Relaxed crystal structures

MgRuP (Pnma), relaxed in r2SCAN:
{"group": "Pnma", "cell": {"a": 6.49, "b": 3.881, "c": 6.942}, "sites": [["Mg", "4c", 0.0175, 0.25, 0.1663], ["Ru", "4c", 0.1527, 0.25, 0.5483], ["P", "4c", 0.2935, 0.25, 0.8684]]}

Mg31Ru32GeP32 (Cm), relaxed in r2SCAN:
{"group": "Cm", "cell": {"a": 18.922, "b": 15.596, "c": 12.947, "beta": 132.89}, "sites": [["Mg", "2a", 0, 0, 0], ["Mg", "2a", 0.0005, 0, 0.4997], ["Mg", "2a", 0.0838, 0, 0.8315], ["Mg", "2a", 0.0859, 0, 0.335], ["Mg", "2a", 0.4989, 0, 0.4976], ["Mg", "2a", 0.5001, 0, 0.0006], ["Mg", "2a", 0.5832, 0, 0.3328], ["Mg", "4b", 0.0824, 0.2479, 0.8296], ["Mg", "4b", 0.0834, 0.2504, 0.3317], ["Mg", "4b", 0.2484, 0.3749, 0.9779], ["Mg", "4b", 0.2493, 0.3767, 0.4812], ["Mg", "4b", 0.2505, 0.1244, 0.4801], ["Mg", "4b", 0.2507, 0.1248, 0.9818], ["Mg", "4b", 0.3321, 0.3755, 0.8147], ["Mg", "4b", 0.3327, 0.1262, 0.313], ["Mg", "4b", 0.3341, 0.1265, 0.8152], ["Mg", "4b", 0.3343, 0.3713, 0.3166], ["Mg", "4b", 0.4998, 0.2509, 0.9985], ["Mg", "4b", 0.4999, 0.2524, 0.4967], ["Ru", "2a", 0.1924, 0, 0.2584], ["Ru", "2a", 0.1946, 0, 0.7583], ["Ru", "2a", 0.3931, 0, 0.2086], ["Ru", "2a", 0.4095, 0, 0.7205], ["Ru", "2a", 0.6819, 0, 0.7594], ["Ru", "2a", 0.6928, 0, 0.2602], ["Ru", "2a", 0.8924, 0, 0.7116], ["Ru", "2a", 0.8963, 0, 0.2134], ["Ru", "4b", 0.1413, 0.3758, 0.5559], ["Ru", "4b", 0.1421, 0.1246, 0.0554], ["Ru", "4b", 0.1435, 0.3802, 0.0537], ["Ru", "4b", 0.145, 0.1235, 0.5573], ["Ru", "4b", 0.189, 0.251, 0.2538], ["Ru", "4b", 0.19, 0.2503, 0.7563], ["Ru", "4b", 0.3894, 0.2533, 0.7059], ["Ru", "4b", 0.3914, 0.2501, 0.2069], ["Ru", "4b", 0.4384, 0.1302, 0.6003], ["Ru", "4b", 0.4414, 0.1253, 0.1041], ["Ru", "4b", 0.4409, 0.3747, 0.1049], ["Ru", "4b", 0.4409, 0.3755, 0.6047], ["Ge", "2a", 0.5974, 0, 0.8654], ["P", "2a", 0.2335, 0, 0.1197], ["P", "2a", 0.2395, 0, 0.6227], ["P", "2a", 0.3524, 0, 0.989], ["P", "2a", 0.3546, 0, 0.4902], ["P", "2a", 0.7315, 0, 0.6228], ["P", "2a", 0.7461, 0, 0.1411], ["P", "2a", 0.8525, 0, 0.491], ["P", "2a", 0.8516, 0, 0.9898], ["P", "4b", 0.0959, 0.3716, 0.6866], ["P", "4b", 0.1009, 0.1247, 0.1937], ["P", "4b", 0.1013, 0.3757, 0.1938], ["P", "4b", 0.1024, 0.1236, 0.6946], ["P", "4b", 0.2299, 0.2507, 0.1159], ["P", "4b", 0.2305, 0.2506, 0.6175], ["P", "4b", 0.3478, 0.2523, 0.4841], ["P", "4b", 0.3502, 0.2503, 0.9866], ["P", "4b", 0.4813, 0.1314, 0.8236], ["P", "4b", 0.4816, 0.1254, 0.3245], ["P", "4b", 0.4825, 0.3757, 0.8265], ["P", "4b", 0.4842, 0.3739, 0.3266]]}

Mg31Ru32GeP32 (Cm), relaxed in PBEsol:
{"group": "Cm", "cell": {"a": 18.86, "b": 15.574, "c": 12.9, "beta": 132.91}, "sites": [["Mg", "2a", 0, 0, 0], ["Mg", "2a", 0.0005, 0, 0.4996], ["Mg", "2a", 0.0836, 0, 0.8318], ["Mg", "2a", 0.0855, 0, 0.3349], ["Mg", "2a", 0.4989, 0, 0.4979], ["Mg", "2a", 0.5002, 0, 0.0002], ["Mg", "2a", 0.583, 0, 0.3329], ["Mg", "4b", 0.0824, 0.248, 0.8303], ["Mg", "4b", 0.0833, 0.2503, 0.3318], ["Mg", "4b", 0.2488, 0.375, 0.98], ["Mg", "4b", 0.2493, 0.3766, 0.4826], ["Mg", "4b", 0.2506, 0.1245, 0.4819], ["Mg", "4b", 0.2506, 0.1247, 0.9831], ["Mg", "4b", 0.3321, 0.3753, 0.816], ["Mg", "4b", 0.3327, 0.1261, 0.3147], ["Mg", "4b", 0.3339, 0.1263, 0.8165], ["Mg", "4b", 0.3341, 0.3721, 0.3176], ["Mg", "4b", 0.4998, 0.2508, 0.9988], ["Mg", "4b", 0.4998, 0.2522, 0.4973], ["Ru", "2a", 0.1924, 0, 0.2589], ["Ru", "2a", 0.1947, 0, 0.7589], ["Ru", "2a", 0.3926, 0, 0.2088], ["Ru", "2a", 0.4063, 0, 0.718], ["Ru", "2a", 0.6831, 0, 0.7599], ["Ru", "2a", 0.6926, 0, 0.2603], ["Ru", "2a", 0.8916, 0, 0.7108], ["Ru", "2a", 0.895, 0, 0.2118], ["Ru", "4b", 0.141, 0.3757, 0.5569], ["Ru", "4b", 0.1418, 0.1246, 0.0564], ["Ru", "4b", 0.143, 0.3791, 0.0548], ["Ru", "4b", 0.1442, 0.1236, 0.5581], ["Ru", "4b", 0.1904, 0.2501, 0.7571], ["Ru", "4b", 0.1896, 0.2509, 0.2549], ["Ru", "4b", 0.3894, 0.253, 0.7063], ["Ru", "4b", 0.3912, 0.2502, 0.2073], ["Ru", "4b", 0.4391, 0.1296, 0.6028], ["Ru", "4b", 0.4413, 0.3747, 0.1063], ["Ru", "4b", 0.4413, 0.3757, 0.6065], ["Ru", "4b", 0.4415, 0.1253, 0.1058], ["Ge", "2a", 0.5943, 0, 0.8602], ["P", "2a", 0.2333, 0, 0.1204], ["P", "2a", 0.2391, 0, 0.6234], ["P", "2a", 0.3523, 0, 0.9898], ["P", "2a", 0.3538, 0, 0.49], ["P", "2a", 0.7315, 0, 0.6238], ["P", "2a", 0.7437, 0, 0.1382], ["P", "2a", 0.8513, 0, 0.9896], ["P", "2a", 0.8519, 0, 0.4908], ["P", "4b", 0.0964, 0.3719, 0.6887], ["P", "4b", 0.1009, 0.1248, 0.1947], ["P", "4b", 0.1011, 0.3756, 0.1943], ["P", "4b", 0.102, 0.1237, 0.6952], ["P", "4b", 0.2304, 0.2505, 0.1172], ["P", "4b", 0.2306, 0.2505, 0.6184], ["P", "4b", 0.3482, 0.2521, 0.4855], ["P", "4b", 0.3501, 0.2503, 0.9875], ["P", "4b", 0.4816, 0.1254, 0.3255], ["P", "4b", 0.4815, 0.1306, 0.8248], ["P", "4b", 0.4824, 0.3757, 0.8272], ["P", "4b", 0.4839, 0.3742, 0.3273]]}

Mg31Ru32SbP32 (Cm), relaxed in PBEsol:
{"group": "Cm", "cell": {"a": 18.901, "b": 15.595, "c": 12.914, "beta": 132.92}, "sites": [["Mg", "2a", 0, 0, 0], ["Mg", "2a", 0.0001, 0, 0.501], ["Mg", "2a", 0.0837, 0, 0.3327], ["Mg", "2a", 0.0851, 0, 0.8351], ["Mg", "2a", 0.4985, 0, 0.9984], ["Mg", "2a", 0.499, 0, 0.5013], ["Mg", "2a", 0.5823, 0, 0.8332], ["Mg", "4b", 0.0815, 0.2491, 0.3306], ["Mg", "4b", 0.0828, 0.2506, 0.8318], ["Mg", "4b", 0.2488, 0.3771, 0.9826], ["Mg", "4b", 0.2502, 0.1252, 0.484], ["Mg", "4b", 0.2501, 0.1249, 0.9827], ["Mg", "4b", 0.2516, 0.3725, 0.4839], ["Mg", "4b", 0.3315, 0.1262, 0.3174], ["Mg", "4b", 0.3323, 0.1261, 0.8159], ["Mg", "4b", 0.3317, 0.3755, 0.3163], ["Mg", "4b", 0.3341, 0.3704, 0.8192], ["Mg", "4b", 0.4995, 0.2514, 0.5], ["Mg", "4b", 0.4995, 0.2525, 0.9979], ["Ru", "2a", 0.1921, 0, 0.7592], ["Ru", "2a", 0.1939, 0, 0.2595], ["Ru", "2a", 0.3921, 0, 0.7097], ["Ru", "2a", 0.4013, 0, 0.2156], ["Ru", "2a", 0.6846, 0, 0.2592], ["Ru", "2a", 0.6927, 0, 0.7625], ["Ru", "2a", 0.8919, 0, 0.2115], ["Ru", "2a", 0.8953, 0, 0.713], ["Ru", "4b", 0.1403, 0.3755, 0.0567], ["Ru", "4b", 0.1416, 0.1248, 0.5573], ["Ru", "4b", 0.1434, 0.1235, 0.0583], ["Ru", "4b", 0.1433, 0.3796, 0.5562], ["Ru", "4b", 0.1892, 0.2509, 0.7554], ["Ru", "4b", 0.1904, 0.2497, 0.2578], ["Ru", "4b", 0.3878, 0.2553, 0.2057], ["Ru", "4b", 0.3912, 0.25, 0.7082], ["Ru", "4b", 0.4386, 0.1297, 0.1047], ["Ru", "4b", 0.4413, 0.125, 0.6067], ["Ru", "4b", 0.4414, 0.3755, 0.1073], ["Ru", "4b", 0.4416, 0.3745, 0.6074], ["Sb", "2a", 0.5925, 0, 0.3566], ["P", "2a", 0.2328, 0, 0.621], ["P", "2a", 0.2374, 0, 0.1231], ["P", "2a", 0.3513, 0, 0.4907], ["P", "2a", 0.3526, 0, 0.9904], ["P", "2a", 0.7314, 0, 0.1233], ["P", "2a", 0.7479, 0, 0.6478], ["P", "2a", 0.8518, 0, 0.4909], ["P", "2a", 0.8524, 0, 0.9921], ["P", "4b", 0.0964, 0.371, 0.1879], ["P", "4b", 0.1011, 0.1248, 0.6958], ["P", "4b", 0.1009, 0.3757, 0.6951], ["P", "4b", 0.1016, 0.1238, 0.1958], ["P", "4b", 0.2301, 0.2505, 0.6179], ["P", "4b", 0.2295, 0.2505, 0.118], ["P", "4b", 0.3476, 0.2522, 0.9862], ["P", "4b", 0.3506, 0.2499, 0.4885], ["P", "4b", 0.4759, 0.1329, 0.3237], ["P", "4b", 0.4812, 0.1253, 0.8261], ["P", "4b", 0.4829, 0.3762, 0.3285], ["P", "4b", 0.4838, 0.374, 0.8276]]}

Mg31Ru32GaP32 (Cm), relaxed in r2SCAN:
{"group": "Cm", "cell": {"a": 18.943, "b": 15.57, "c": 12.957, "beta": 132.96}, "sites": [["Mg", "2a", 0, 0, 0], ["Mg", "2a", 0.0007, 0, 0.5001], ["Mg", "2a", 0.0841, 0, 0.8326], ["Mg", "2a", 0.0856, 0, 0.335], ["Mg", "2a", 0.499, 0, 0.4977], ["Mg", "2a", 0.5004, 0, 0.0008], ["Mg", "2a", 0.5839, 0, 0.3337], ["Mg", "4b", 0.0005, 0.2482, 0.4978], ["Mg", "4b", 0.0005, 0.2496, 0.9994], ["Mg", "4b", 0.0831, 0.2483, 0.8308], ["Mg", "4b", 0.0837, 0.2503, 0.3325], ["Mg", "4b", 0.2485, 0.3756, 0.979], ["Mg", "4b", 0.2502, 0.3757, 0.4821], ["Mg", "4b", 0.2507, 0.1247, 0.4813], ["Mg", "4b", 0.2507, 0.125, 0.9822], ["Mg", "4b", 0.3333, 0.1261, 0.314], ["Mg", "4b", 0.333, 0.3752, 0.8155], ["Mg", "4b", 0.3346, 0.126, 0.8157], ["Mg", "4b", 0.3345, 0.3725, 0.3169], ["Ru", "2a", 0.192, 0, 0.2585], ["Ru", "2a", 0.1935, 0, 0.7583], ["Ru", "2a", 0.3932, 0, 0.2092], ["Ru", "2a", 0.4052, 0, 0.7181], ["Ru", "2a", 0.6833, 0, 0.7589], ["Ru", "2a", 0.6926, 0, 0.2598], ["Ru", "2a", 0.8929, 0, 0.7115], ["Ru", "2a", 0.8953, 0, 0.2124], ["Ru", "4b", 0.1425, 0.1245, 0.0563], ["Ru", "4b", 0.1426, 0.376, 0.557], ["Ru", "4b", 0.1435, 0.3787, 0.0554], ["Ru", "4b", 0.1446, 0.1242, 0.5579], ["Ru", "4b", 0.1903, 0.2507, 0.256], ["Ru", "4b", 0.1909, 0.2504, 0.7574], ["Ru", "4b", 0.3913, 0.2512, 0.708], ["Ru", "4b", 0.392, 0.2501, 0.2082], ["Ru", "4b", 0.4397, 0.1276, 0.6019], ["Ru", "4b", 0.4414, 0.1251, 0.1049], ["Ru", "4b", 0.4413, 0.375, 0.1054], ["Ru", "4b", 0.4412, 0.3754, 0.6054], ["Ga", "2a", 0.5946, 0, 0.8554], ["P", "2a", 0.2338, 0, 0.1205], ["P", "2a", 0.2374, 0, 0.6223], ["P", "2a", 0.352, 0, 0.9888], ["P", "2a", 0.3529, 0, 0.4889], ["P", "2a", 0.7325, 0, 0.6226], ["P", "2a", 0.7422, 0, 0.1344], ["P", "2a", 0.8512, 0, 0.9893], ["P", "2a", 0.8521, 0, 0.4905], ["P", "4b", 0.0975, 0.3724, 0.6889], ["P", "4b", 0.1011, 0.125, 0.1943], ["P", "4b", 0.1022, 0.1242, 0.6952], ["P", "4b", 0.1015, 0.3755, 0.1947], ["P", "4b", 0.2307, 0.2506, 0.1172], ["P", "4b", 0.2318, 0.2505, 0.619], ["P", "4b", 0.3499, 0.2511, 0.4867], ["P", "4b", 0.3509, 0.2504, 0.9879], ["P", "4b", 0.4823, 0.1253, 0.3256], ["P", "4b", 0.4827, 0.3751, 0.8268], ["P", "4b", 0.4835, 0.1286, 0.8258], ["P", "4b", 0.484, 0.3743, 0.3271]]}

SrMg31Ru32P32 (Cm), relaxed in r2SCAN:
{"group": "Cm", "cell": {"a": 19.042, "b": 15.582, "c": 13.04, "beta": 133.08}, "sites": [["Sr", "2a", 0, 0, 0], ["Mg", "2a", 0.0023, 0, 0.5038], ["Mg", "2a", 0.0827, 0, 0.8335], ["Mg", "2a", 0.0851, 0, 0.3382], ["Mg", "2a", 0.5009, 0, 0.0029], ["Mg", "2a", 0.5032, 0, 0.504], ["Mg", "2a", 0.5847, 0, 0.337], ["Mg", "2a", 0.5852, 0, 0.8357], ["Mg", "4b", 0.0014, 0.2483, 0.0046], ["Mg", "4b", 0.0014, 0.2507, 0.5031], ["Mg", "4b", 0.0849, 0.2508, 0.337], ["Mg", "4b", 0.0858, 0.25, 0.8384], ["Mg", "4b", 0.2504, 0.1238, 0.9855], ["Mg", "4b", 0.2508, 0.3739, 0.9866], ["Mg", "4b", 0.2515, 0.375, 0.4852], ["Mg", "4b", 0.2537, 0.1235, 0.4906], ["Mg", "4b", 0.3305, 0.3691, 0.8169], ["Mg", "4b", 0.3351, 0.1239, 0.3204], ["Mg", "4b", 0.335, 0.1251, 0.8199], ["Mg", "4b", 0.3357, 0.3762, 0.3195], ["Ru", "2a", 0.1917, 0, 0.7618], ["Ru", "2a", 0.201, 0, 0.2743], ["Ru", "2a", 0.3935, 0, 0.213], ["Ru", "2a", 0.3956, 0, 0.7162], ["Ru", "2a", 0.6905, 0, 0.2585], ["Ru", "2a", 0.6947, 0, 0.7642], ["Ru", "2a", 0.8884, 0, 0.6977], ["Ru", "2a", 0.8936, 0, 0.2156], ["Ru", "4b", 0.144, 0.1248, 0.5616], ["Ru", "4b", 0.144, 0.3739, 0.0605], ["Ru", "4b", 0.1444, 0.3757, 0.5609], ["Ru", "4b", 0.1461, 0.1294, 0.0639], ["Ru", "4b", 0.1912, 0.2499, 0.7607], ["Ru", "4b", 0.1938, 0.2538, 0.2635], ["Ru", "4b", 0.3928, 0.2466, 0.7109], ["Ru", "4b", 0.3944, 0.2482, 0.2155], ["Ru", "4b", 0.4399, 0.372, 0.1114], ["Ru", "4b", 0.4415, 0.1255, 0.1088], ["Ru", "4b", 0.4425, 0.3733, 0.6082], ["Ru", "4b", 0.4443, 0.1247, 0.6107], ["P", "2a", 0.231, 0, 0.1238], ["P", "2a", 0.2341, 0, 0.625], ["P", "2a", 0.3524, 0, 0.9932], ["P", "2a", 0.3565, 0, 0.497], ["P", "2a", 0.7321, 0, 0.1222], ["P", "2a", 0.7358, 0, 0.6251], ["P", "2a", 0.8492, 0, 0.9968], ["P", "2a", 0.852, 0, 0.4879], ["P", "4b", 0.1011, 0.3761, 0.1976], ["P", "4b", 0.1019, 0.1251, 0.6978], ["P", "4b", 0.1032, 0.3755, 0.6987], ["P", "4b", 0.1097, 0.128, 0.2103], ["P", "4b", 0.2326, 0.2494, 0.6219], ["P", "4b", 0.2368, 0.251, 0.1276], ["P", "4b", 0.3507, 0.249, 0.9922], ["P", "4b", 0.3528, 0.249, 0.4922], ["P", "4b", 0.4809, 0.372, 0.8233], ["P", "4b", 0.4838, 0.1239, 0.3307], ["P", "4b", 0.4838, 0.3742, 0.3312], ["P", "4b", 0.485, 0.1242, 0.8311]]}

Mg31Ru32TlP32 (Cm), relaxed in PBEsol:
{"group": "Cm", "cell": {"a": 18.937, "b": 15.563, "c": 12.945, "beta": 133.07}, "sites": [["Mg", "2a", 0, 0, 0], ["Mg", "2a", 0.0001, 0, 0.5007], ["Mg", "2a", 0.0841, 0, 0.3338], ["Mg", "2a", 0.0846, 0, 0.8348], ["Mg", "2a", 0.4985, 0, 0.9983], ["Mg", "2a", 0.4992, 0, 0.5017], ["Mg", "2a", 0.583, 0, 0.8337], ["Mg", "4b", 0.0001, 0.2479, 0.9985], ["Mg", "4b", 0.0001, 0.2491, 0.5009], ["Mg", "4b", 0.0822, 0.25, 0.3313], ["Mg", "4b", 0.0829, 0.2503, 0.8324], ["Mg", "4b", 0.2501, 0.1255, 0.4843], ["Mg", "4b", 0.2501, 0.1252, 0.9836], ["Mg", "4b", 0.2499, 0.3759, 0.9832], ["Mg", "4b", 0.251, 0.3741, 0.4846], ["Mg", "4b", 0.3321, 0.1258, 0.3179], ["Mg", "4b", 0.3329, 0.1261, 0.8168], ["Mg", "4b", 0.3327, 0.3752, 0.3166], ["Mg", "4b", 0.3344, 0.3715, 0.8195], ["Ru", "2a", 0.1925, 0, 0.2596], ["Ru", "2a", 0.1918, 0, 0.7594], ["Ru", "2a", 0.3925, 0, 0.7106], ["Ru", "2a", 0.396, 0, 0.2132], ["Ru", "2a", 0.6877, 0, 0.2556], ["Ru", "2a", 0.6929, 0, 0.7628], ["Ru", "2a", 0.8932, 0, 0.2117], ["Ru", "2a", 0.8941, 0, 0.7117], ["Ru", "4b", 0.1414, 0.375, 0.0561], ["Ru", "4b", 0.1421, 0.1246, 0.5582], ["Ru", "4b", 0.1431, 0.1239, 0.0588], ["Ru", "4b", 0.1428, 0.3778, 0.5597], ["Ru", "4b", 0.1913, 0.2497, 0.2584], ["Ru", "4b", 0.1906, 0.2503, 0.7579], ["Ru", "4b", 0.3899, 0.253, 0.2078], ["Ru", "4b", 0.3913, 0.2503, 0.7089], ["Ru", "4b", 0.4399, 0.1263, 0.1064], ["Ru", "4b", 0.4409, 0.125, 0.607], ["Ru", "4b", 0.4417, 0.375, 0.1077], ["Ru", "4b", 0.4418, 0.3748, 0.6076], ["Tl", "2a", 0.5911, 0, 0.3458], ["P", "2a", 0.2334, 0, 0.6222], ["P", "2a", 0.2351, 0, 0.123], ["P", "2a", 0.3509, 0, 0.4906], ["P", "2a", 0.3507, 0, 0.9897], ["P", "2a", 0.7327, 0, 0.1217], ["P", "2a", 0.744, 0, 0.6416], ["P", "2a", 0.8515, 0, 0.4899], ["P", "2a", 0.8524, 0, 0.9922], ["P", "4b", 0.0986, 0.3717, 0.1886], ["P", "4b", 0.1015, 0.1244, 0.1963], ["P", "4b", 0.1013, 0.1249, 0.6962], ["P", "4b", 0.101, 0.3755, 0.6967], ["P", "4b", 0.2303, 0.2506, 0.6187], ["P", "4b", 0.231, 0.2501, 0.1191], ["P", "4b", 0.3498, 0.2505, 0.989], ["P", "4b", 0.3509, 0.2503, 0.4894], ["P", "4b", 0.4782, 0.1301, 0.3266], ["P", "4b", 0.4817, 0.1254, 0.8267], ["P", "4b", 0.4833, 0.3754, 0.3286], ["P", "4b", 0.4835, 0.3745, 0.8277]]}

Mg31Ru32BiP32 (Cm), relaxed in PBEsol:
{"group": "Cm", "cell": {"a": 18.95, "b": 15.596, "c": 12.947, "beta": 133.07}, "sites": [["Mg", "2a", 0, 0, 0], ["Mg", "2a", 0, 0, 0.4999], ["Mg", "2a", 0.0838, 0, 0.8327], ["Mg", "2a", 0.0845, 0, 0.3345], ["Mg", "2a", 0.5017, 0, 0.5006], ["Mg", "2a", 0.5847, 0, 0.3343], ["Mg", "2a", 0.5854, 0, 0.8322], ["Mg", "4b", 0.0012, 0.2503, 0.5015], ["Mg", "4b", 0.0024, 0.2504, 0.0021], ["Mg", "4b", 0.0844, 0.248, 0.3351], ["Mg", "4b", 0.0841, 0.2485, 0.8329], ["Mg", "4b", 0.2498, 0.1292, 0.514], ["Mg", "4b", 0.251, 0.3744, 0.5161], ["Mg", "4b", 0.2517, 0.1247, 0.0174], ["Mg", "4b", 0.2534, 0.3746, 0.0158], ["Mg", "4b", 0.3313, 0.1284, 0.8475], ["Mg", "4b", 0.3341, 0.3749, 0.35], ["Mg", "4b", 0.334, 0.3745, 0.8492], ["Mg", "4b", 0.3349, 0.1235, 0.3511], ["Ru", "2a", 0.1911, 0, 0.1224], ["Ru", "2a", 0.1907, 0, 0.6228], ["Ru", "2a", 0.392, 0, 0.5711], ["Ru", "2a", 0.3944, 0, 0.0772], ["Ru", "2a", 0.6915, 0, 0.123], ["Ru", "2a", 0.6917, 0, 0.6231], ["Ru", "2a", 0.892, 0, 0.0743], ["Ru", "2a", 0.8921, 0, 0.5743], ["Ru", "4b", 0.1425, 0.1248, 0.2262], ["Ru", "4b", 0.1423, 0.1254, 0.7259], ["Ru", "4b", 0.1429, 0.375, 0.7264], ["Ru", "4b", 0.1445, 0.372, 0.2264], ["Ru", "4b", 0.1924, 0.25, 0.6246], ["Ru", "4b", 0.1954, 0.2445, 0.127], ["Ru", "4b", 0.3928, 0.2513, 0.0754], ["Ru", "4b", 0.3939, 0.2501, 0.576], ["Ru", "4b", 0.4402, 0.1228, 0.7737], ["Ru", "4b", 0.442, 0.3753, 0.7752], ["Ru", "4b", 0.4417, 0.3764, 0.2759], ["Ru", "4b", 0.4433, 0.1256, 0.2778], ["Bi", "2a", 0.4951, 0, 0.9869], ["P", "2a", 0.2317, 0, 0.3419], ["P", "2a", 0.2324, 0, 0.8437], ["P", "2a", 0.339, 0, 0.6883], ["P", "2a", 0.352, 0, 0.2125], ["P", "2a", 0.7325, 0, 0.343], ["P", "2a", 0.7333, 0, 0.8426], ["P", "2a", 0.8501, 0, 0.2119], ["P", "2a", 0.8511, 0, 0.7118], ["P", "4b", 0.1004, 0.1237, 0.0047], ["P", "4b", 0.101, 0.1255, 0.5066], ["P", "4b", 0.1025, 0.3747, 0.5072], ["P", "4b", 0.1099, 0.3681, 0.0091], ["P", "4b", 0.2328, 0.2501, 0.8443], ["P", "4b", 0.2353, 0.2487, 0.3456], ["P", "4b", 0.3532, 0.2501, 0.714], ["P", "4b", 0.3537, 0.2502, 0.2152], ["P", "4b", 0.483, 0.1249, 0.6375], ["P", "4b", 0.483, 0.3759, 0.138], ["P", "4b", 0.4827, 0.3755, 0.637], ["P", "4b", 0.4847, 0.129, 0.1441]]}

Mg31Ru32SiP32 (Cm), relaxed in PBEsol:
{"group": "Cm", "cell": {"a": 18.845, "b": 15.568, "c": 12.884, "beta": 132.85}, "sites": [["Mg", "2a", 0, 0, 0], ["Mg", "2a", 0.0009, 0, 0.4999], ["Mg", "2a", 0.0836, 0, 0.8314], ["Mg", "2a", 0.0859, 0, 0.3349], ["Mg", "2a", 0.499, 0, 0.4977], ["Mg", "2a", 0.5002, 0, 0.0001], ["Mg", "2a", 0.5833, 0, 0.3331], ["Mg", "4b", 0.0826, 0.2473, 0.8299], ["Mg", "4b", 0.0834, 0.2505, 0.3317], ["Mg", "4b", 0.2483, 0.3754, 0.9789], ["Mg", "4b", 0.2494, 0.3768, 0.4826], ["Mg", "4b", 0.2507, 0.1244, 0.4814], ["Mg", "4b", 0.2507, 0.1247, 0.9827], ["Mg", "4b", 0.3322, 0.3754, 0.8162], ["Mg", "4b", 0.3326, 0.1263, 0.3137], ["Mg", "4b", 0.3345, 0.1262, 0.8158], ["Mg", "4b", 0.3342, 0.372, 0.3172], ["Mg", "4b", 0.4998, 0.2505, 0.9983], ["Mg", "4b", 0.4999, 0.252, 0.4972], ["Ru", "2a", 0.1927, 0, 0.2588], ["Ru", "2a", 0.195, 0, 0.7583], ["Ru", "2a", 0.3926, 0, 0.2081], ["Ru", "2a", 0.4113, 0, 0.7212], ["Ru", "2a", 0.6808, 0, 0.7629], ["Ru", "2a", 0.6931, 0, 0.2602], ["Ru", "2a", 0.8914, 0, 0.7107], ["Ru", "2a", 0.8963, 0, 0.2131], ["Ru", "4b", 0.1415, 0.3766, 0.5581], ["Ru", "4b", 0.1417, 0.1247, 0.0559], ["Ru", "4b", 0.1426, 0.3813, 0.0521], ["Ru", "4b", 0.1446, 0.1243, 0.558], ["Ru", "4b", 0.1893, 0.2515, 0.2536], ["Ru", "4b", 0.1903, 0.2505, 0.7571], ["Ru", "4b", 0.3895, 0.2525, 0.7061], ["Ru", "4b", 0.3913, 0.2501, 0.2071], ["Ru", "4b", 0.4387, 0.1303, 0.6011], ["Ru", "4b", 0.4412, 0.3748, 0.1059], ["Ru", "4b", 0.4414, 0.3758, 0.6063], ["Ru", "4b", 0.4418, 0.1252, 0.1055], ["Si", "2a", 0.5959, 0, 0.8682], ["P", "2a", 0.2334, 0, 0.12], ["P", "2a", 0.239, 0, 0.6223], ["P", "2a", 0.3523, 0, 0.989], ["P", "2a", 0.3546, 0, 0.4903], ["P", "2a", 0.7317, 0, 0.6246], ["P", "2a", 0.7452, 0, 0.1386], ["P", "2a", 0.851, 0, 0.9898], ["P", "2a", 0.8521, 0, 0.4907], ["P", "4b", 0.0957, 0.3721, 0.6892], ["P", "4b", 0.1008, 0.125, 0.194], ["P", "4b", 0.1011, 0.376, 0.1936], ["P", "4b", 0.1023, 0.1237, 0.695], ["P", "4b", 0.2302, 0.2511, 0.1162], ["P", "4b", 0.2308, 0.2511, 0.6186], ["P", "4b", 0.3478, 0.2527, 0.4845], ["P", "4b", 0.3501, 0.2503, 0.9872], ["P", "4b", 0.4818, 0.1253, 0.3256], ["P", "4b", 0.4823, 0.3756, 0.8268], ["P", "4b", 0.4829, 0.1305, 0.8243], ["P", "4b", 0.4843, 0.3739, 0.3274]]}

Mg31Ru32AsP32 (Cm), relaxed in r2SCAN:
{"group": "Cm", "cell": {"a": 18.923, "b": 15.607, "c": 12.948, "beta": 132.87}, "sites": [["Mg", "2a", 0, 0, 0], ["Mg", "2a", 0, 0, 0.4993], ["Mg", "2a", 0.0838, 0, 0.8313], ["Mg", "2a", 0.0864, 0, 0.3351], ["Mg", "2a", 0.4991, 0, 0.4982], ["Mg", "2a", 0.4998, 0, 0.9999], ["Mg", "2a", 0.5828, 0, 0.3328], ["Mg", "4b", 0, 0.2476, 0.4967], ["Mg", "4b", 0.0816, 0.2485, 0.8288], ["Mg", "4b", 0.0831, 0.2505, 0.3307], ["Mg", "4b", 0.2483, 0.3751, 0.977], ["Mg", "4b", 0.2489, 0.377, 0.4807], ["Mg", "4b", 0.2503, 0.1247, 0.4793], ["Mg", "4b", 0.2505, 0.1248, 0.9816], ["Mg", "4b", 0.3325, 0.1263, 0.313], ["Mg", "4b", 0.3316, 0.3754, 0.8141], ["Mg", "4b", 0.333, 0.1268, 0.8156], ["Mg", "4b", 0.3342, 0.3696, 0.3168], ["Mg", "4b", 0.4995, 0.2511, 0.9982], ["Ru", "2a", 0.1924, 0, 0.2578], ["Ru", "2a", 0.1949, 0, 0.7585], ["Ru", "2a", 0.3931, 0, 0.2087], ["Ru", "2a", 0.4063, 0, 0.718], ["Ru", "2a", 0.6836, 0, 0.7588], ["Ru", "2a", 0.6933, 0, 0.2621], ["Ru", "2a", 0.8923, 0, 0.7115], ["Ru", "2a", 0.8971, 0, 0.2142], ["Ru", "4b", 0.1404, 0.375, 0.5548], ["Ru", "4b", 0.1417, 0.1248, 0.0549], ["Ru", "4b", 0.1434, 0.3821, 0.0527], ["Ru", "4b", 0.1449, 0.1225, 0.5567], ["Ru", "4b", 0.1886, 0.2513, 0.2525], ["Ru", "4b", 0.1898, 0.2497, 0.7558], ["Ru", "4b", 0.3884, 0.2551, 0.7046], ["Ru", "4b", 0.3912, 0.25, 0.2065], ["Ru", "4b", 0.4384, 0.1304, 0.6013], ["Ru", "4b", 0.4414, 0.1255, 0.104], ["Ru", "4b", 0.4405, 0.3746, 0.1045], ["Ru", "4b", 0.4412, 0.3756, 0.6047], ["As", "2a", 0.5986, 0, 0.8738], ["P", "2a", 0.2333, 0, 0.1193], ["P", "2a", 0.241, 0, 0.624], ["P", "2a", 0.3526, 0, 0.9896], ["P", "2a", 0.3545, 0, 0.4898], ["P", "2a", 0.7307, 0, 0.6227], ["P", "2a", 0.7502, 0, 0.1489], ["P", "2a", 0.8517, 0, 0.9898], ["P", "2a", 0.8527, 0, 0.4915], ["P", "4b", 0.0963, 0.3715, 0.6867], ["P", "4b", 0.1009, 0.1247, 0.1934], ["P", "4b", 0.1013, 0.376, 0.1933], ["P", "4b", 0.1022, 0.1233, 0.6942], ["P", "4b", 0.2293, 0.2509, 0.1148], ["P", "4b", 0.2296, 0.2502, 0.6163], ["P", "4b", 0.3477, 0.2524, 0.4837], ["P", "4b", 0.3499, 0.2503, 0.9861], ["P", "4b", 0.4777, 0.1327, 0.8215], ["P", "4b", 0.4813, 0.1254, 0.324], ["P", "4b", 0.4828, 0.3762, 0.8266], ["P", "4b", 0.4843, 0.3735, 0.3264]]}
